Relaxed structures from a DFT study of an O vacancy near the interface of monoclinic HfO2(001) on amorphous SiO2

They can include metastable forms and reference structures, such as a clean host or a free molecule. Learned potentials proposed many of the starting structures, and made any amorphous part.

A reaction's end (H2Hf50O177Si39), relaxed in r2SCAN:
268
Lattice="11.4649 0 0 0.1224 11.5557 0 0 0 26.6217" pbc="T T T"
O 0.529 4.064 0.044
O 10.481 1.821 0.101
O 2.871 8.629 0.085
O 7.936 8.827 0.118
O 3.44 11.304 0.082
O 1.161 6.719 0.194
O 6.143 4.151 0.295
O 2.771 2.279 0.51
O 9.645 5.278 0.529
O 0.58 9.297 0.507
O 7.441 0.239 0.627
O 5.446 7.017 0.745
Hf 5.666 11.391 0.704
Hf 3.538 6.771 0.949
Hf 9.989 9.007 0.976
Hf 0.772 2.215 1.216
Hf 7.754 4.473 1.23
Hf 9.114 0.77 1.404
Hf 4.718 3.18 1.385
Hf 2.401 10.084 1.546
Hf 0.132 5.565 1.574
O 3.605 4.886 1.744
Hf 6.819 7.973 1.679
O 1.18 0.297 1.769
O 8.297 2.668 1.807
O 5.882 9.727 1.918
O 10.625 7.337 1.992
O 5.473 1.434 2.371
O 10.122 10.676 2.396
O 0.909 3.755 2.536
O 7.741 6.147 2.451
O 3.286 8.346 2.563
O 10.805 1.732 2.736
O 8.611 8.653 2.73
O 6.286 4.003 2.812
O 1.672 6.26 2.812
O 3.866 10.957 2.757
O 3.548 2.843 3.234
O 10.326 5.1 3.226
O 8.128 0.536 3.298
O 1.243 9.726 3.269
O 5.879 7.56 3.49
Hf 7.129 2.275 3.686
Hf 2.615 4.604 3.693
Hf 9.495 6.954 3.697
Hf 0.326 11.544 3.652
Hf 4.84 9.343 3.757
Hf 3.97 1.032 4.035
Hf 10.858 3.337 4.149
Hf 1.765 7.92 4.123
Hf 8.649 10.282 4.11
Hf 6.303 5.666 4.154
O 1.93 0.785 4.395
O 8.851 3.019 4.494
O 4.314 5.38 4.466
O 6.655 9.975 4.521
O 11.21 7.553 4.555
O 10.536 10.531 5.04
O 5.871 1.283 5.053
O 1.305 3.627 5.094
O 8.225 5.897 5.103
O 3.644 8.23 5.151
O 11.143 1.452 5.334
O 4.353 10.717 5.331
O 6.595 3.761 5.37
O 2.056 6.071 5.41
O 8.92 8.366 5.386
O 3.59 2.034 5.906
O 1.35 8.95 5.911
O 10.495 4.361 5.96
O 5.965 6.56 6.035
O 8.284 11.238 5.972
Hf 1.584 1.731 6.283
Hf 8.479 4.017 6.332
Hf 10.841 8.621 6.341
Hf 3.92 6.363 6.375
Hf 6.281 10.969 6.356
Hf 9.911 0.4 6.722
Hf 5.303 2.757 6.714
Hf 7.732 7.247 6.748
Hf 3.101 9.644 6.727
Hf 0.769 5.061 6.784
H 6.399 8.853 6.857
O 2.109 11.433 7.017
O 8.954 2.21 7.115
O 4.364 4.541 7.133
O 11.296 6.855 7.227
O 10.886 10.264 7.637
O 6.189 1.095 7.662
O 1.655 3.356 7.705
O 8.587 5.639 7.741
O 4.017 7.951 7.763
O 0.102 1.295 7.948
O 4.708 10.505 7.892
O 7.027 3.645 7.986
O 2.442 5.925 8.031
O 9.309 8.201 8.027
H 6.995 10.308 8.009
O 4.277 2.45 8.549
O 2.002 9.296 8.495
O 8.881 0.107 8.568
O 11.163 4.716 8.623
O 6.687 7.076 8.601
Hf 7.917 1.884 8.912
Hf 5.75 8.887 8.896
Hf 1.09 11.108 8.87
Hf 3.331 4.224 8.974
Hf 10.255 6.529 9.081
Hf 4.724 0.6 9.277
Hf 0.173 2.901 9.37
Hf 7.113 5.233 9.416
Hf 2.533 7.57 9.438
Hf 9.355 9.832 9.382
O 2.717 0.26 9.647
O 5.115 4.936 9.84
O 9.645 2.462 9.861
O 0.553 7.111 9.909
O 7.457 9.295 9.95
O 6.619 0.848 10.246
O 11.247 10.124 10.19
O 2.037 3.193 10.298
O 8.976 5.373 10.364
O 4.473 7.789 10.371
O 0.473 0.995 10.541
O 7.331 3.32 10.525
O 5.194 10.271 10.484
O 2.858 5.625 10.633
O 9.728 7.893 10.76
O 4.335 1.62 11.057
O 2.131 8.851 11.092
O 8.973 10.97 11.15
O 11.271 3.88 11.258
Hf 2.331 1.217 11.517
O 6.743 6.18 11.51
Hf 9.225 3.647 11.579
Hf 4.739 5.95 11.62
Hf 0.138 8.254 11.711
Hf 7.099 10.421 11.67
Hf 6.15 2.192 11.785
Hf 10.768 11.545 11.829
Hf 3.881 9.476 11.857
Hf 1.573 4.606 12.029
O 3.039 11.146 12.326
Hf 8.439 7.059 12.432
O 5.031 3.868 12.468
O 1.488 6.883 12.565
O 7.646 8.821 12.585
O 11.036 9.845 12.701
O 9.659 1.661 12.795
O 2.56 2.903 12.833
O 7.223 0.675 12.888
O 7.631 3.082 13.035
O 4.027 7.735 12.982
O 0.713 0.666 13.148
O 9.388 4.957 13.077
O 5.458 10.508 13.087
O 10.514 7.094 13.217
O 3.322 5.409 13.268
Si 4.018 3.12 13.529
O 4.798 1.608 13.592
Si 8.269 1.715 13.644
Si 2.743 6.899 13.584
O 0.506 4.793 13.662
Si 10.614 5.591 13.953
Si 5.039 0.06 14.235
O 1.614 9.832 14.265
O 8.097 6.865 14.404
Si 0.836 11.293 14.464
O 3.898 3.52 15.046
O 10.787 11.023 15.04
O 2.325 7.414 15.064
O 3.92 11.074 15.072
O 8.213 1.688 15.269
O 6.148 0.247 15.384
Si 1.625 8.805 15.534
O 8.968 9.096 15.547
O 10.423 5.371 15.551
O 1.51 0.413 15.729
Si 8.244 7.646 15.789
O 11.54 8.646 15.951
Si 10.355 9.772 15.993
Si 6.9 1.389 16.228
Si 2.905 11.136 16.311
O 6.007 2.743 16.422
O 6.782 7.838 16.429
Si 4.615 3.59 16.479
O 2.462 9.604 16.684
O 4.791 5.168 16.764
O 9.059 6.902 17.008
Si 10.278 5.848 17.088
O 3.543 2.982 17.513
O 10.232 10.334 17.488
O 3.428 0.331 17.575
O 0.184 6.561 17.571
O 7.216 0.787 17.695
O 4.582 7.715 17.664
Si 6.095 8.319 17.792
Si 4.222 6.149 17.926
O 6.335 9.907 17.858
O 2.645 5.979 18.128
O 10.033 4.688 18.238
Si 3.093 1.705 18.378
O 1.517 1.723 18.704
Si 7.043 11.088 18.708
Si 1.229 6.366 18.779
Si 10.075 10.589 19.06
O 6.663 7.709 19.2
O 5.006 5.657 19.252
O 10.759 0.376 19.441
O 8.479 10.696 19.371
O 1.368 7.724 19.626
O 3.993 1.747 19.703
Si 10.729 4.388 19.706
O 0.675 5.187 19.738
Si 0.398 1.474 19.854
O 10.766 9.38 19.896
O 5.951 11.386 19.861
O 11.028 2.838 20.006
Si 6.159 6.437 20.062
O 7.404 5.463 20.335
Si 0.745 8.923 20.484
O 1.831 10.139 20.451
Si 4.833 0.789 20.689
O 9.815 4.871 20.956
O 1.194 1.011 21.211
O 5.861 1.704 21.522
O 5.472 6.818 21.492
Si 8.342 5.017 21.573
Si 2.206 11.245 21.591
O 3.812 11.552 21.561
O 5.228 4.184 21.979
O 0.557 8.482 22.038
O 7.759 3.595 22.161
Si 6.258 2.997 22.381
Si 5.033 5.686 22.565
O 8.299 6.188 22.718
O 1.716 10.608 23.025
O 3.539 5.812 23.102
Si 0.745 9.328 23.402
O 6.063 2.475 23.912
O 5.995 5.805 23.863
O 10.769 9.798 23.946
Si 7.381 6.587 24.012
O 10.112 0.683 24.326
O 7.092 8.148 24.275
O 11.224 2.967 24.409
O 1.698 4.663 24.351
O 8.265 10.391 24.501
O 3.53 1.415 24.585
Si 3.208 5.16 24.558
O 1.331 8.393 24.586
O 10.696 5.483 24.753
Si 9.795 10.746 24.799
Si 4.806 2.418 24.905
O 4.128 3.874 24.938
Si 0.322 4.341 25.057
Si 11.079 1.593 25.2
O 8.128 6.005 25.335
Si 7.259 9.398 25.308
O 1.117 1.052 25.661
O 3.438 6.21 25.706
O 5.928 10.18 25.738
Si 9.679 6.198 25.781
Si 2.752 1.076 25.971
O 10.13 7.71 25.999
Si 1.371 8.203 26.185
O 5.211 1.814 26.377
O 9.965 10.75 26.418

A reaction's end (H2Hf50O177Si39), relaxed in r2SCAN under constraints:
268
Lattice="11.4649 0 0 0.1224 11.5557 0 0 0 26.6217" pbc="T T T"
O 0.537 4.069 0.044
O 10.497 1.826 0.092
O 2.884 8.632 0.092
O 7.948 8.833 0.123
O 3.458 11.309 0.089
O 1.174 6.723 0.194
O 6.145 4.159 0.295
O 2.779 2.283 0.505
O 9.656 5.284 0.534
O 0.593 9.303 0.507
O 7.452 0.261 0.588
Hf 5.683 11.399 0.701
O 5.459 7.024 0.761
Hf 3.551 6.774 0.955
Hf 10.004 9.01 0.974
Hf 0.781 2.221 1.214
Hf 7.759 4.484 1.227
Hf 9.12 0.778 1.383
Hf 4.725 3.183 1.382
Hf 0.142 5.573 1.575
Hf 2.419 10.088 1.552
O 3.612 4.888 1.746
Hf 6.834 7.983 1.69
O 1.2 0.304 1.77
O 8.312 2.681 1.797
O 5.904 9.742 1.932
O 10.639 7.345 1.995
O 5.479 1.437 2.363
O 10.134 10.687 2.387
O 0.919 3.763 2.535
O 7.753 6.153 2.455
O 3.307 8.351 2.573
O 10.817 1.738 2.732
O 8.63 8.659 2.732
O 6.298 4.005 2.812
O 1.685 6.269 2.814
O 3.876 10.955 2.772
O 8.117 0.536 3.248
O 3.553 2.844 3.231
O 10.338 5.111 3.228
O 1.254 9.727 3.266
O 5.898 7.567 3.506
Hf 0.343 11.55 3.647
Hf 7.144 2.278 3.679
Hf 2.622 4.607 3.693
Hf 9.508 6.964 3.702
Hf 4.859 9.347 3.773
Hf 3.979 1.038 4.035
Hf 10.87 3.345 4.146
Hf 1.783 7.927 4.128
Hf 8.678 10.308 4.096
Hf 6.314 5.667 4.159
O 1.943 0.78 4.404
O 8.863 3.017 4.494
O 4.321 5.384 4.465
O 6.688 9.971 4.534
O 11.225 7.565 4.559
O 5.876 1.296 5.043
O 10.556 10.536 5.027
O 1.315 3.63 5.094
O 8.235 5.916 5.107
O 3.662 8.231 5.162
O 11.161 1.465 5.33
O 4.372 10.721 5.346
O 6.607 3.763 5.372
O 2.065 6.074 5.413
O 8.931 8.385 5.403
O 3.6 2.04 5.905
O 10.502 4.377 5.949
O 1.375 8.963 5.916
O 8.309 11.374 5.88
O 5.975 6.524 6.051
Hf 1.6 1.731 6.288
Hf 8.488 4.027 6.33
Hf 10.858 8.623 6.345
Hf 6.324 10.98 6.334
Hf 3.926 6.352 6.378
Hf 9.921 0.43 6.707
Hf 5.315 2.753 6.715
Hf 3.124 9.647 6.738
Hf 0.773 5.062 6.786
Hf 7.736 7.257 6.758
H 6.16 8.784 6.866
O 2.144 11.437 7.036
O 8.984 2.248 7.138
O 4.361 4.53 7.137
O 11.312 6.859 7.234
O 10.876 10.278 7.614
O 6.209 1.087 7.666
O 1.657 3.355 7.707
O 8.585 5.645 7.738
H 7.331 10.184 7.745
O 3.982 7.934 7.781
O 0.118 1.296 7.943
O 4.804 10.497 7.927
O 7.023 3.647 7.988
O 2.437 5.91 8.04
O 9.325 8.182 8.038
O 4.276 2.436 8.547
O 2.001 9.296 8.499
O 8.904 0.146 8.558
O 11.155 4.71 8.619
O 6.691 7.061 8.619
Hf 7.912 1.893 8.912
Hf 5.679 8.814 8.937
Hf 1.077 11.101 8.872
Hf 3.323 4.211 8.977
Hf 10.241 6.523 9.085
Hf 4.714 0.595 9.288
Hf 9.297 9.855 9.335
Hf 0.163 2.898 9.369
Hf 7.104 5.218 9.424
Hf 2.501 7.558 9.444
O 2.71 0.239 9.664
O 5.106 4.919 9.85
O 9.642 2.457 9.875
O 0.537 7.101 9.917
O 7.401 9.337 9.913
O 6.604 0.84 10.248
O 11.204 10.118 10.164
O 2.026 3.179 10.3
O 8.964 5.354 10.362
O 4.454 7.764 10.368
O 0.462 0.982 10.533
O 7.321 3.307 10.531
O 5.153 10.252 10.513
O 2.846 5.61 10.639
O 9.701 7.868 10.769
O 4.321 1.616 11.068
O 2.108 8.853 11.095
O 8.942 10.962 11.132
O 11.262 3.876 11.262
Hf 2.311 1.21 11.522
O 6.729 6.163 11.516
Hf 9.216 3.635 11.587
Hf 4.724 5.925 11.633
Hf 0.108 8.246 11.712
Hf 7.069 10.418 11.667
Hf 6.136 2.183 11.791
Hf 10.739 11.535 11.806
Hf 3.848 9.483 11.883
Hf 1.559 4.598 12.035
Hf 8.425 7.047 12.43
O 3.029 11.155 12.36
O 5.015 3.859 12.477
O 1.471 6.875 12.56
O 7.614 8.803 12.556
O 11.01 9.844 12.69
O 9.64 1.653 12.789
O 2.545 2.893 12.841
O 7.208 0.668 12.892
O 7.617 3.076 13.042
O 4.01 7.722 12.98
O 0.686 0.658 13.131
O 9.376 4.955 13.08
O 5.448 10.498 13.102
O 10.502 7.092 13.225
O 3.303 5.4 13.275
Si 4.003 3.106 13.537
O 4.785 1.599 13.603
Si 8.255 1.708 13.646
Si 2.723 6.892 13.582
O 0.492 4.789 13.669
Si 10.601 5.589 13.958
Si 5.026 0.051 14.247
O 1.593 9.823 14.255
O 8.091 6.872 14.407
Si 0.818 11.289 14.45
O 10.773 11.021 15.036
O 3.888 3.518 15.051
O 2.305 7.411 15.061
O 3.913 11.05 15.084
O 8.205 1.68 15.271
O 6.134 0.246 15.395
Si 1.599 8.8 15.528
O 10.408 5.367 15.556
O 8.945 9.109 15.554
O 1.501 0.414 15.707
Si 8.235 7.651 15.793
O 11.514 8.638 15.938
Si 10.34 9.774 15.992
Si 6.893 1.389 16.233
Si 2.883 11.131 16.308
O 6.002 2.745 16.425
O 6.772 7.832 16.434
Si 4.609 3.59 16.482
O 2.427 9.603 16.682
O 4.787 5.168 16.767
O 9.059 6.913 17.011
Si 10.272 5.853 17.091
O 3.537 2.98 17.516
O 10.236 10.336 17.489
O 3.403 0.328 17.572
O 0.185 6.558 17.567
O 7.212 0.79 17.7
O 4.575 7.718 17.669
Si 6.088 8.323 17.794
Si 4.221 6.15 17.931
O 6.329 9.91 17.855
O 2.645 5.976 18.134
O 10.026 4.696 18.244
Si 3.082 1.703 18.377
O 1.507 1.729 18.704
Si 7.04 11.087 18.71
Si 1.227 6.367 18.779
Si 10.073 10.589 19.061
O 6.66 7.718 19.203
O 5.01 5.661 19.254
O 10.752 0.378 19.445
O 8.476 10.692 19.369
O 1.365 7.727 19.622
O 3.987 1.74 19.698
Si 10.726 4.392 19.709
O 0.673 5.189 19.739
Si 0.391 1.477 19.857
O 10.765 9.382 19.9
O 5.95 11.383 19.865
O 11.02 2.841 20.008
Si 6.161 6.444 20.065
O 7.409 5.474 20.338
Si 0.746 8.925 20.484
O 1.829 10.142 20.45
Si 4.83 0.79 20.688
O 9.818 4.877 20.962
O 1.191 1.014 21.211
O 5.856 1.711 21.516
O 5.476 6.825 21.495
O 3.688 -0.001 21.563
Si 8.344 5.022 21.576
Si 2.204 11.248 21.59
O 5.229 4.191 21.978
O 0.565 8.48 22.038
O 7.76 3.598 22.156
Si 6.258 3.002 22.376
Si 5.038 5.693 22.567
O 8.304 6.187 22.726
O 1.716 10.612 23.025
O 3.545 5.824 23.105
Si 0.751 9.328 23.403
O 6.066 2.479 23.907
O 6 5.806 23.866
O 10.773 9.793 23.943
Si 7.386 6.586 24.02
O 10.127 0.683 24.32
O 7.102 8.148 24.28
O 11.252 2.964 24.403
O 1.701 4.689 24.354
O 8.272 10.393 24.501
O 3.538 1.414 24.583
Si 3.216 5.17 24.56
O 1.344 8.399 24.588
O 10.692 5.475 24.752
Si 9.803 10.748 24.795
Si 4.81 2.422 24.901
O 4.127 3.876 24.931
Si 0.329 4.344 25.056
Si 11.098 1.591 25.193
O 8.131 6.005 25.345
Si 7.269 9.4 25.312
O 1.131 1.042 25.66
O 3.458 6.214 25.712
O 5.934 10.175 25.742
Si 9.685 6.199 25.783
Si 2.764 1.075 25.971
O 10.139 7.711 25.998
Si 1.385 8.208 26.187
O 5.216 1.821 26.373
O 9.976 10.753 26.413

A reaction's end (H2Hf50O177Si39), relaxed in r2SCAN:
268
Lattice="11.4649 0 0 0.1224 11.5557 0 0 0 26.6217" pbc="T T T"
O 10.489 1.843 0.101
O 0.526 4.086 0.056
O 2.88 8.646 0.099
O 7.93 8.839 0.126
O 3.438 11.319 0.075
O 1.166 6.737 0.2
O 6.144 4.167 0.298
O 2.777 2.296 0.509
O 9.641 5.309 0.541
O 0.585 9.315 0.514
O 7.435 0.214 0.706
Hf 5.645 11.388 0.734
O 5.465 6.97 0.82
Hf 3.545 6.792 0.974
Hf 9.995 9.026 0.976
Hf 0.78 2.239 1.22
Hf 7.745 4.507 1.242
Hf 9.121 0.803 1.409
Hf 4.718 3.206 1.384
Hf 0.134 5.59 1.585
Hf 2.424 10.104 1.56
O 3.593 4.904 1.746
Hf 6.819 8.002 1.701
O 1.187 0.318 1.768
O 8.295 2.7 1.795
O 5.803 9.687 1.885
O 10.631 7.364 2.008
O 5.487 1.47 2.379
O 10.133 10.698 2.399
O 0.915 3.782 2.544
O 7.756 6.168 2.492
O 3.301 8.367 2.584
O 10.816 1.763 2.734
O 8.619 8.681 2.73
O 3.888 10.989 2.737
O 6.293 4.043 2.823
O 1.679 6.285 2.818
O 3.547 2.881 3.225
O 10.34 5.129 3.246
O 8.225 0.62 3.335
O 1.252 9.753 3.277
Hf 0.211 0.017 3.648
O 5.943 7.611 3.567
Hf 7.135 2.304 3.685
Hf 2.617 4.625 3.701
Hf 9.488 6.974 3.708
Hf 4.855 9.344 3.837
Hf 3.972 1.059 4.009
Hf 1.756 7.946 4.12
Hf 8.685 10.321 4.085
Hf 10.864 3.354 4.153
Hf 6.327 5.691 4.188
O 6.665 10.225 4.302
O 1.92 0.835 4.378
O 8.851 3.072 4.492
O 4.331 5.41 4.476
O 11.211 7.568 4.572
O 5.877 1.306 5.052
O 1.303 3.632 5.102
O 8.238 5.915 5.142
O 3.574 8.204 5.141
O 10.565 10.546 5.052
O 11.137 1.464 5.338
O 4.239 10.879 5.291
O 6.595 3.777 5.387
O 2.056 6.055 5.421
O 8.914 8.387 5.39
O 3.591 2.08 5.894
O 1.372 8.975 5.94
H 5.476 9.15 5.928
O 10.498 4.361 5.98
O 8.278 11.19 5.98
O 5.978 6.6 6.09
Hf 6.229 10.912 6.208
Hf 1.6 1.723 6.275
Hf 8.485 4.023 6.34
Hf 10.867 8.617 6.343
Hf 3.925 6.343 6.378
Hf 9.903 0.387 6.706
Hf 5.318 2.725 6.715
Hf 3.185 9.636 6.714
Hf 0.778 5.047 6.785
Hf 7.754 7.277 6.797
O 2.176 11.436 7.041
O 8.946 2.194 7.105
O 4.375 4.526 7.145
O 11.313 6.844 7.237
H 6.952 9.146 7.274
O 6.193 1.017 7.657
O 1.658 3.341 7.714
O 10.892 10.257 7.656
O 8.587 5.635 7.77
O 4.043 7.923 7.781
O 0.11 1.27 7.942
O 4.884 10.442 7.928
O 7.028 3.616 7.998
O 2.447 5.91 8.047
O 9.35 8.176 8.04
O 8.854 0.074 8.541
O 4.281 2.414 8.546
O 2.061 9.288 8.499
O 11.164 4.696 8.637
O 6.696 7.047 8.671
Hf 7.911 1.849 8.895
Hf 1.116 11.091 8.859
Hf 3.328 4.196 8.973
Hf 5.653 8.766 9.008
Hf 10.252 6.502 9.078
Hf 4.731 0.578 9.274
Hf 0.172 2.873 9.365
Hf 7.106 5.188 9.441
Hf 9.397 9.818 9.358
Hf 2.505 7.546 9.45
O 2.736 0.22 9.664
O 7.392 9.532 9.706
O 9.64 2.434 9.853
O 5.104 4.885 9.861
O 0.545 7.097 9.92
O 11.282 10.106 10.203
O 6.608 0.814 10.256
O 2.035 3.157 10.303
O 8.97 5.369 10.405
O 4.451 7.72 10.406
O 0.48 0.972 10.533
O 7.335 3.279 10.534
O 5.139 10.212 10.532
O 2.845 5.584 10.648
O 9.703 7.902 10.735
O 4.338 1.599 11.063
O 2.129 8.827 11.116
O 8.983 10.923 11.145
O 11.263 3.843 11.263
Hf 2.333 1.191 11.516
O 6.723 6.094 11.52
Hf 9.227 3.608 11.588
Hf 4.717 5.887 11.65
Hf 7.072 10.443 11.607
Hf 0.129 8.239 11.716
Hf 6.145 2.174 11.796
Hf 10.771 11.517 11.824
Hf 3.86 9.455 11.928
Hf 1.563 4.568 12.036
Hf 8.428 7.005 12.375
O 7.524 8.729 12.353
O 3.048 11.139 12.371
O 5.016 3.833 12.495
O 1.474 6.861 12.576
O 11.019 9.821 12.715
O 9.652 1.638 12.788
O 2.55 2.864 12.843
O 7.226 0.648 12.881
O 7.621 3.054 13.048
O 4.018 7.688 13.014
O 0.711 0.645 13.135
O 9.366 4.919 13.093
O 5.48 10.482 13.101
O 10.497 7.054 13.175
O 3.292 5.369 13.288
Si 4.004 3.072 13.548
O 4.788 1.569 13.609
Si 8.266 1.687 13.647
Si 2.722 6.864 13.602
O 0.488 4.761 13.664
Si 10.6 5.567 13.944
Si 5.046 0.023 14.252
O 1.615 9.812 14.263
O 8.087 6.922 14.357
Si 0.852 11.284 14.458
O 10.807 11.035 15.05
O 3.883 3.484 15.06
O 2.3 7.391 15.078
O 3.95 10.994 15.098
O 8.22 1.664 15.272
O 6.154 0.237 15.396
O 10.417 5.381 15.546
Si 1.604 8.787 15.537
O 8.953 9.135 15.52
O 1.55 0.412 15.7
Si 8.237 7.678 15.757
O 11.513 8.636 15.928
Si 10.348 9.782 15.987
Si 6.905 1.383 16.236
Si 2.912 11.109 16.316
O 6.015 2.741 16.419
O 6.778 7.857 16.408
Si 4.616 3.578 16.484
O 2.425 9.592 16.696
O 4.781 5.16 16.752
O 9.061 6.934 16.972
Si 10.272 5.873 17.079
O 3.554 2.97 17.526
O 10.229 10.325 17.488
O 3.428 0.316 17.576
O 0.18 6.579 17.568
O 4.583 7.712 17.648
O 7.215 0.787 17.706
Si 6.094 8.32 17.78
Si 4.219 6.147 17.916
O 6.329 9.909 17.863
O 2.641 5.986 18.122
O 10.018 4.718 18.232
Si 3.094 1.69 18.381
O 1.516 1.714 18.694
Si 7.041 11.085 18.718
Si 1.226 6.376 18.776
Si 10.075 10.586 19.061
O 5.006 5.653 19.238
O 6.665 7.702 19.182
O 10.755 0.377 19.434
O 8.479 10.689 19.373
O 1.369 7.728 19.631
O 3.989 1.734 19.707
Si 10.72 4.398 19.695
O 0.668 5.193 19.728
Si 0.393 1.478 19.844
O 10.77 9.382 19.9
O 5.956 11.384 19.876
O 11.023 2.844 19.977
Si 6.155 6.436 20.053
O 7.402 5.467 20.333
Si 0.749 8.929 20.492
O 1.832 10.146 20.455
Si 4.834 0.79 20.7
O 9.812 4.873 20.951
O 1.19 1.02 21.203
O 5.859 1.716 21.526
O 5.462 6.824 21.477
O 3.689 0.003 21.573
Si 8.341 5.028 21.574
Si 2.203 11.256 21.594
O 5.224 4.195 21.983
O 0.561 8.492 22.046
O 7.757 3.609 22.165
Si 6.256 3.01 22.386
Si 5.033 5.701 22.565
O 8.303 6.207 22.711
O 1.711 10.625 23.028
O 3.545 5.83 23.115
Si 0.747 9.342 23.411
O 6.066 2.491 23.918
O 6.003 5.826 23.855
Si 7.388 6.61 24.009
O 10.77 9.813 23.95
O 10.119 0.703 24.327
O 7.095 8.17 24.278
O 11.239 2.989 24.412
O 1.709 4.696 24.377
O 8.27 10.411 24.509
O 3.535 1.439 24.586
Si 3.223 5.186 24.579
O 1.339 8.414 24.596
O 10.698 5.501 24.763
Si 9.8 10.767 24.804
Si 4.812 2.434 24.918
O 4.138 3.894 24.955
Si 0.328 4.364 25.068
Si 11.087 1.614 25.201
O 8.133 6.024 25.33
Si 7.26 9.421 25.316
O 1.122 1.069 25.659
O 3.463 6.241 25.721
O 5.934 10.211 25.742
Si 9.68 6.219 25.788
Si 2.755 1.093 25.969
O 10.131 7.731 26.004
Si 1.381 8.224 26.196
O 5.216 1.824 26.385
O 9.967 10.773 26.422
